Relaxed surfaces of Sr3NiNb2O9 (P-3c1)

Miller indices refer to the conventional cell with roughly a = 5.7 Å, c = 13.8 Å. A slab's termination, or an adsorbate's site, needn't be the most stable one. Unless it was free, the lattice is the bulk crystal's, which may come from another functional.

A (10-10) slab (16 Nb, 8 Ni, 72 O and 24 Sr atoms), relaxed in r2SCAN with the first 70 atoms held:
120
Lattice="5.646 0 0 0 13.7695 0 0 0 34.9584" pbc="T T F"
O 4.386 1.176 11.981
O 1.26 8.061 11.981
Ni 2.823 0 12.59
O 0.242 3.442 12.59
Sr 2.823 3.442 12.59
Ni 2.823 6.885 12.59
Sr 2.823 10.327 12.59
O 5.404 10.327 12.59
O 4.386 5.708 13.198
O 1.26 12.593 13.198
O 1.514 5.708 13.639
O 4.132 12.593 13.639
Sr 0 1.137 14.219
O 2.569 1.176 14.248
Nb 0 4.689 14.219
Sr 0 8.022 14.219
O 3.077 8.061 14.248
Nb 0 11.574 14.219
O 4.113 3.442 14.825
O 1.533 10.327 14.825
O 1.29 3.442 15.244
O 4.356 10.327 15.244
Nb 2.823 2.196 15.849
Sr 2.823 5.747 15.849
O 5.392 5.708 15.821
Nb 2.823 9.08 15.849
O 0.254 12.593 15.821
Sr 2.823 12.632 15.849
O 4.337 1.176 16.43
O 1.309 8.061 16.43
O 1.563 1.176 16.87
O 4.083 8.061 16.87
Ni 0 0 17.479
Sr 0 3.442 17.479
O 3.065 3.442 17.479
Ni 0 6.885 17.479
Sr 0 10.327 17.479
O 2.581 10.327 17.479
O 1.563 5.708 18.088
O 4.083 12.593 18.088
O 4.337 5.708 18.528
O 1.309 12.593 18.528
Sr 2.823 1.137 19.109
O 5.392 1.176 19.137
Nb 2.823 4.689 19.109
Sr 2.823 8.022 19.109
O 0.254 8.061 19.137
Nb 2.823 11.574 19.109
O 1.29 3.442 19.714
O 4.356 10.327 19.714
O 4.113 3.442 20.134
O 1.533 10.327 20.134
Nb 0 2.196 20.739
Sr 0 5.747 20.739
O 2.569 5.708 20.711
Nb 0 9.08 20.739
Sr 0 12.632 20.739
O 3.077 12.593 20.711
O 1.514 1.176 21.32
O 4.132 8.061 21.32
O 4.386 1.176 21.76
O 1.26 8.061 21.76
Ni 2.823 0 22.369
O 0.242 3.442 22.369
Sr 2.823 3.442 22.369
Ni 2.823 6.885 22.369
Sr 2.823 10.327 22.369
O 5.404 10.327 22.369
O 4.386 5.708 22.978
O 1.26 12.593 22.978
O 2.562 10.06 7.912
Sr 0.108 10.601 7.864
O 1.808 5.762 8.159
Ni 0.188 6.528 8.204
O 4.151 12.455 8.248
O 1.354 12.532 8.745
O 4.301 5.83 8.833
O 0.263 8.131 9.195
Nb 2.875 11.513 9.155
Sr 2.856 8.114 9.346
Sr 2.793 0.865 9.365
O 5.271 1.178 9.404
Nb 2.797 4.722 9.464
O 1.51 3.349 9.79
O 4.397 10.287 9.989
O 4.198 3.602 10.35
O 1.502 10.287 10.419
Nb 5.621 2.161 10.886
Sr 0.002 12.642 10.883
O 3.104 12.575 10.887
O 2.438 5.712 10.961
Nb 0.024 9.147 10.979
Sr 5.577 5.768 11.106
O 1.515 1.193 11.504
O 4.172 7.984 11.51
O 4.199 12.645 23.33
O 1.533 5.714 23.501
O 3.171 8.193 23.847
Sr 5.641 1.144 23.885
Nb 5.637 4.675 23.99
Nb 5.645 11.504 24.001
O 2.564 1.09 24.19
Sr 0.117 7.974 24.184
O 4.122 3.327 24.532
O 1.474 10.36 24.625
O 1.228 3.292 24.956
O 4.188 10.611 25.068
Sr 2.82 12.687 25.337
Nb 2.982 8.99 25.519
O 0.296 12.723 25.571
Nb 2.796 2.33 25.745
O 5.414 5.456 25.684
Sr 2.887 5.84 25.721
O 1.582 7.98 26.135
O 4.275 8.038 26.322
O 4.308 1.244 26.416
Ni 0.156 0.252 26.815
O 1.53 1.41 26.982
O 3.069 3.76 27.001
Sr 5.564 3.467 27.077

A (10-10) slab (16 Nb, 8 Ni, 72 O and 24 Sr atoms), relaxed in r2SCAN with the first 70 atoms held:
120
Lattice="5.646 0 0 0 13.7695 0 0 0 34.9584" pbc="T T F"
Ni 0 0 11.981
Sr 0 3.442 11.981
O 3.065 3.442 11.981
Ni 0 6.885 11.981
Sr 0 10.327 11.981
O 2.581 10.327 11.981
O 1.563 5.708 12.59
O 4.083 12.593 12.59
O 4.337 5.708 13.03
O 1.309 12.593 13.03
Sr 2.823 1.137 13.611
O 5.392 1.176 13.639
Nb 2.823 4.689 13.611
Sr 2.823 8.022 13.611
O 0.254 8.061 13.639
Nb 2.823 11.574 13.611
O 1.29 3.442 14.216
O 4.356 10.327 14.216
O 4.113 3.442 14.635
O 1.533 10.327 14.635
Nb 0 2.196 15.241
Sr 0 5.747 15.241
O 2.569 5.708 15.212
Nb 0 9.08 15.241
Sr 0 12.632 15.241
O 3.077 12.593 15.212
O 1.514 1.176 15.821
O 4.132 8.061 15.821
O 4.386 1.176 16.262
O 1.26 8.061 16.262
Ni 2.823 0 16.87
O 0.242 3.442 16.87
Sr 2.823 3.442 16.87
Ni 2.823 6.885 16.87
Sr 2.823 10.327 16.87
O 5.404 10.327 16.87
O 4.386 5.708 17.479
O 1.26 12.593 17.479
O 1.514 5.708 17.92
O 4.132 12.593 17.92
Sr 0 1.137 18.5
O 2.569 1.176 18.528
Nb 0 4.689 18.5
Sr 0 8.022 18.5
O 3.077 8.061 18.528
Nb 0 11.574 18.5
O 4.113 3.442 19.105
O 1.533 10.327 19.105
O 1.29 3.442 19.525
O 4.356 10.327 19.525
Nb 2.823 2.196 20.13
Sr 2.823 5.747 20.13
O 5.392 5.708 20.102
Nb 2.823 9.08 20.13
O 0.254 12.593 20.102
Sr 2.823 12.632 20.13
O 4.337 1.176 20.711
O 1.309 8.061 20.711
O 1.563 1.176 21.151
O 4.083 8.061 21.151
Ni 0 0 21.76
Sr 0 3.442 21.76
O 3.065 3.442 21.76
Ni 0 6.885 21.76
Sr 0 10.327 21.76
O 2.581 10.327 21.76
O 1.563 5.708 22.369
O 4.083 12.593 22.369
O 4.337 5.708 22.809
O 1.309 12.593 22.809
O 0.224 5.754 7.531
O 1.299 12.565 7.894
O 4.295 12.633 8.277
Sr 5.546 0.907 8.407
O 2.329 1.316 8.737
Sr 5.601 7.98 8.848
Nb 0.098 11.617 8.825
Nb 0.124 4.583 8.871
O 3.115 7.762 8.918
O 4.481 3.232 9.006
O 1.372 10.053 9.243
O 1.727 3.875 9.572
O 4.306 10.227 9.653
Nb 2.816 9.06 10.237
Sr 2.873 12.575 10.213
Nb 2.816 2.165 10.253
O 5.356 5.693 10.292
O 0.343 12.466 10.475
Sr 2.882 5.917 10.564
O 4.309 1.12 10.778
O 1.328 7.977 10.971
O 1.495 1.339 11.332
O 4.094 8.069 11.409
Sr 2.808 1.211 23.289
Nb 2.841 11.501 23.334
Nb 2.804 4.693 23.385
Sr 2.821 7.992 23.379
O 5.306 1.163 23.499
O 0.25 8.106 23.462
O 1.389 3.28 23.889
O 4.331 10.347 23.932
O 1.594 10.299 24.347
O 4.152 3.495 24.47
O 2.426 5.73 24.95
Sr 0.018 12.617 24.895
Nb 0.041 2.308 25.121
Nb 0.071 9.113 25.147
O 3.062 12.459 25.165
Sr 5.52 5.779 25.325
O 1.404 0.967 25.61
O 4.096 8.172 25.626
O 1.362 8.127 26.114
Ni 2.986 0.233 26.163
O 4.335 1.391 26.305
O 0.513 3.592 26.397
Sr 2.955 10.221 26.438
O 5.441 10.584 26.373
Ni 2.88 6.88 26.498
Sr 2.955 3.615 26.72
O 3.907 5.65 27.262
